Relaxed surfaces of VTa2C3 (P-3m1)

Miller indices refer to the conventional cell with roughly a = 3.1 Å, c = 7.5 Å. A slab's termination, or an adsorbate's site, needn't be the most stable one. Unless it was free, the lattice is the bulk crystal's, which may come from another functional.

A (01-12) slab (18 C, 12 Ta and 6 V atoms), relaxed in r2SCAN:
36
Lattice="3.1069 0 0 0 9.2389 0 0 0 25.9479" pbc="T T F"
C 0 0.118 7.439
C 0 6.201 7.45
C 0 3.069 7.483
Ta 1.553 4.591 7.626
Ta 1.553 7.806 7.586
V 1.553 1.619 7.714
Ta 0 0.131 9.692
C 1.553 1.683 9.65
V 0 3.129 9.73
C 1.553 4.622 9.683
C 1.553 7.765 9.664
Ta 0 6.166 9.762
Ta 1.553 1.695 11.811
C 0 3.245 11.849
C 0 0.091 11.905
V 1.553 4.725 11.861
C 0 6.191 11.936
Ta 1.553 7.733 11.905
C 1.553 1.67 14.042
Ta 0 3.267 14.042
C 1.553 4.809 14.011
Ta 0 0.066 14.136
V 0 6.275 14.086
C 1.553 7.754 14.099
Ta 1.553 4.834 16.185
V 1.553 7.871 16.217
C 0 0.078 16.297
Ta 1.553 1.63 16.255
C 0 3.236 16.283
C 0 6.378 16.264
V 0 0.142 18.233
Ta 0 6.409 18.322
Ta 0 3.194 18.361
C 1.553 1.643 18.508
C 1.553 4.799 18.498
C 1.553 7.931 18.464
